Relaxed structures from a DFT study of Si on Hf's site in HfSiO4 (I41/amd)

They can include metastable forms, forms that only their symmetry keeps from distorting, and reference structures, such as a clean host or a free molecule. Many lattices were held, and may come from another functional. Learned potentials proposed many of the starting structures, and made any amorphous part.

A supercell with the defect (29 Hf, 120 O and 31 Si atoms), relaxed in r2SCAN:
180
Lattice="9.8718 3.2906 8.9562 3.2906 -9.8718 -8.9562 -3.2906 9.8718 -8.9562" pbc="T T T"
O 0.003 0.338 -16.554
Si -0.015 1.643 -15.645
O 1.23 -1.719 -15.221
O 1.196 1.646 -14.53
Hf 3.25 1.64 -14.182
O 3.295 -0.446 -13.763
O -0.003 3.738 -13.084
Si 3.295 -1.666 -12.682
Hf -0.006 1.643 -12.685
O 2.088 -5.052 -12.261
O 2.079 1.63 -12.256
O 4.51 1.628 -12.272
O 2.085 -1.693 -11.597
O 4.505 -1.686 -11.595
Si 3.305 -5.127 -11.183
Si 3.301 1.612 -11.187
Hf 0.017 4.947 -11.191
O 0 0.42 -10.78
O 6.597 0.427 -10.777
O 0 2.867 -10.78
O 6.583 2.852 -10.786
O 3.356 -6.458 -10.171
O 3.29 -3.92 -10.096
O 3.3 0.386 -10.115
O 3.309 2.831 -10.108
Hf 3.288 -1.72 -9.705
Si 0 1.644 -9.719
Si 6.598 1.645 -9.699
Hf 3.331 4.923 -9.7
O 1.204 -1.678 -9.295
O 5.366 -1.67 -9.286
O 1.233 4.948 -9.299
O 5.427 4.93 -9.278
O -1.208 4.97 -9.296
O 5.356 -4.955 -8.621
O 1.216 1.638 -8.639
O 5.38 1.631 -8.625
O 7.811 1.675 -8.618
O -1.22 8.251 -8.62
Si 6.581 -1.648 -8.204
Hf 3.305 1.621 -8.223
Si 6.696 4.933 -8.234
Si 0.014 4.955 -8.223
Hf 3.29 -5.009 -8.147
O 3.286 -2.883 -7.812
O 3.285 -0.457 -7.806
O 3.305 3.712 -7.802
O 3.302 6.147 -7.802
O 3.288 -6.922 -7.597
O 0.005 3.73 -7.159
O 6.587 -2.865 -7.127
O 6.579 -0.432 -7.127
O 6.634 3.724 -7.132
O 6.629 6.143 -7.129
O 0.014 6.163 -7.137
Hf 0 1.645 -6.781
Hf 6.571 -4.943 -6.714
Si 3.287 -1.671 -6.725
Hf 6.596 1.654 -6.718
Si 3.305 4.929 -6.724
Hf -0.008 8.236 -6.721
O 2.061 -4.87 -6.26
O 4.515 -4.869 -6.264
O 2.078 1.638 -6.316
O 4.514 1.64 -6.323
O 8.65 1.577 -6.262
O 2.071 8.232 -6.304
O 4.502 8.233 -6.304
O 2.07 -1.662 -5.643
O 4.502 -1.662 -5.642
O 8.665 -1.644 -5.634
O 2.084 4.935 -5.647
O 4.515 4.938 -5.642
O 8.649 4.933 -5.577
Si 3.29 -4.915 -5.202
Hf 6.585 -1.65 -5.221
Si 3.302 1.645 -5.249
Si 9.876 1.617 -5.201
Hf 0.005 4.944 -5.238
Hf 6.596 4.941 -5.221
Si 3.287 8.231 -5.225
O -0.009 0.426 -4.882
O -0.003 2.862 -4.883
O 6.6 -6.157 -4.814
O 6.611 -3.723 -4.796
O 6.567 0.426 -4.796
O 6.573 2.86 -4.804
O 0.018 6.989 -4.797
O 6.574 7.028 -4.793
O 3.313 0.436 -4.161
O 3.313 2.857 -4.164
O 3.293 -3.708 -4.114
O 9.914 -3.732 -4.141
O 9.877 0.411 -4.111
O 9.876 2.838 -4.13
O 3.291 7.015 -4.144
O 3.286 9.444 -4.142
Si -0.003 1.644 -3.85
Si 6.612 -4.945 -3.724
Hf 9.879 -1.661 -3.719
Hf 3.29 -1.642 -3.732
Si 6.591 1.646 -3.728
Hf 3.294 4.941 -3.739
Si 6.58 8.25 -3.72
O 5.365 -1.643 -3.314
O 7.8 -1.644 -3.312
O 1.214 -1.542 -3.32
O 1.221 4.836 -3.319
O 5.356 4.945 -3.309
O 7.788 4.947 -3.291
O 1.227 1.645 -2.748
O 7.827 -4.952 -2.639
O 5.393 -4.947 -2.649
O 7.789 1.648 -2.637
O 5.375 1.653 -2.636
O 5.37 8.267 -2.634
O 7.792 8.278 -2.637
Hf 3.339 1.65 -2.281
Hf 9.921 -4.942 -2.201
Si 6.582 -1.644 -2.236
Hf 9.867 1.631 -2.234
Si 6.567 4.963 -2.225
Hf 3.292 8.226 -2.231
O 9.87 -2.866 -1.823
O 3.29 -2.84 -1.822
O 3.275 -0.41 -1.829
O 9.883 -0.444 -1.812
O 3.274 3.712 -1.829
O 3.286 6.144 -1.825
Si 0.229 1.643 -1.29
O 6.591 -2.86 -1.157
O 6.565 -0.423 -1.159
O 0.063 -0.126 -1.215
O 6.569 6.189 -1.152
O 6.552 3.739 -1.149
O 6.579 10.499 -1.14
Si 9.88 -1.66 -0.735
Si 3.284 -1.626 -0.744
Hf 6.547 1.655 -0.725
Si 3.278 4.929 -0.745
Hf 6.585 8.298 -0.747
O 11.173 -4.939 -0.391
O 1.825 1.644 -0.419
O 4.337 1.65 -0.348
O 8.63 1.632 -0.332
O 4.507 8.242 -0.329
O 11.094 -1.684 0.344
O 4.501 -1.628 0.333
O 8.658 -1.648 0.337
O 4.494 4.935 0.336
O 8.652 4.936 0.314
Hf 6.58 -1.649 0.745
Si 3.074 1.648 0.7
Si 9.856 1.624 0.736
Hf 6.569 4.961 0.745
Hf 6.585 11.587 0.808
O 6.537 0.439 1.148
O 6.581 9.46 1.147
O 6.546 2.862 1.151
O 6.588 7.035 1.155
O 3.159 0.437 1.792
O 9.858 0.417 1.823
O 9.863 2.849 1.799
O 3.156 2.857 1.79
Hf 9.876 -1.661 2.245
Si 6.547 1.649 2.237
Si 6.586 8.25 2.237
O 7.796 4.937 2.632
O 5.367 4.933 2.657
O 7.774 1.636 3.308
O 5.33 1.652 3.306
O 7.804 8.249 3.316
Hf 9.861 1.636 3.716
Si 6.591 4.933 3.728
O 9.852 -0.407 4.162
O 6.619 3.721 4.811
Hf 6.576 1.65 5.227
O 8.661 1.754 5.648
O 8.773 4.933 6.315
Si 9.88 1.833 6.727
